Relaxed surfaces of TiW2Re (F-43m)

Miller indices refer to the conventional cell with roughly a = 6.3 Å. A slab's termination, or an adsorbate's site, needn't be the most stable one. Unless it was free, the lattice is the bulk crystal's, which may come from another functional.

A (110) slab (4 Re, 4 Ti and 8 W atoms), relaxed in RPBE:
16
Lattice="4.4766 0 0 0 6.3309 0 0 0 21.4549" pbc="T T F"
Ti 0 0.022 7.309
W 2.238 4.714 7.388
Re 2.238 1.618 7.489
W 0 3.156 7.502
W 0 1.572 9.619
Ti 2.238 3.166 9.624
Re 0 4.758 9.591
W 2.238 6.318 9.56
Ti 0 0 11.831
W 2.238 4.737 11.835
Re 2.238 1.593 11.864
W 0 3.152 11.895
Re 0 4.783 13.965
W 2.238 6.321 13.953
W 0 1.548 14.067
Ti 2.238 3.187 14.146

A (110) slab with CO added as an adsorbate (1 C, 1 O, 8 Re, 8 Ti and 16 W atoms), relaxed in RPBE with the first 16 atoms held:
34
Lattice="4.4766 6.3309 0 -4.4766 6.3309 0 0 0 21.4549" pbc="T T F"
Ti 0 0.022 6.059
W -2.238 4.714 6.138
W 2.238 4.714 6.138
Ti 0 6.353 6.059
Re -2.238 7.949 6.239
Re 2.238 7.949 6.239
W 0 3.156 6.252
W 0 9.487 6.252
Re 0 4.758 8.341
W -2.238 6.318 8.31
W 2.238 6.318 8.31
Re 0 11.089 8.341
W 0 1.572 8.369
Ti -2.238 3.166 8.374
Ti 2.238 3.166 8.374
W 0 7.903 8.369
Ti 0 0.022 10.547
W 0 3.155 10.643
W -2.255 4.736 10.597
W 2.255 4.736 10.597
Ti 0 6.306 10.562
Re -2.217 7.92 10.624
Re 2.217 7.92 10.624
W 0 9.476 10.643
Re 0 4.802 12.7
W -2.231 6.328 12.702
W 2.231 6.327 12.702
W 0 1.494 12.783
Re 0 11.06 12.825
Ti -2.183 3.192 12.928
Ti 2.183 3.192 12.928
W 0.001 7.872 12.938
C 0.002 9.773 14.229
O 0.004 8.722 14.961

A (110) slab with CO added as an adsorbate (1 C, 1 O, 8 Re, 8 Ti and 16 W atoms), relaxed in RPBE with the first 16 atoms held:
34
Lattice="4.4766 6.3309 0 -4.4766 6.3309 0 0 0 21.4549" pbc="T T F"
Ti 0 0.022 6.059
W -2.238 4.714 6.138
W 2.238 4.714 6.138
Ti 0 6.353 6.059
Re -2.238 7.949 6.239
Re 2.238 7.949 6.239
W 0 3.156 6.252
W 0 9.487 6.252
Re 0 4.758 8.341
W -2.238 6.318 8.31
W 2.238 6.318 8.31
Re 0 11.089 8.341
W 0 1.572 8.369
Ti -2.238 3.166 8.374
Ti 2.238 3.166 8.374
W 0 7.903 8.369
Ti 0.009 6.356 10.544
W 0.002 3.142 10.636
W -2.223 4.737 10.599
W 2.221 4.734 10.604
Re -2.249 7.924 10.62
Re 2.255 7.919 10.621
Ti -0.008 12.644 10.568
W -0.006 9.488 10.656
W -2.23 6.312 12.692
W 2.268 6.321 12.709
Re -0.01 11.122 12.707
Re 0.004 4.761 12.808
W 0.022 7.815 12.791
W 0.01 1.561 12.88
Ti 2.212 9.517 12.922
Ti -2.193 9.471 13.002
C 0.275 3.468 14.176
O 0.837 2.48 14.792
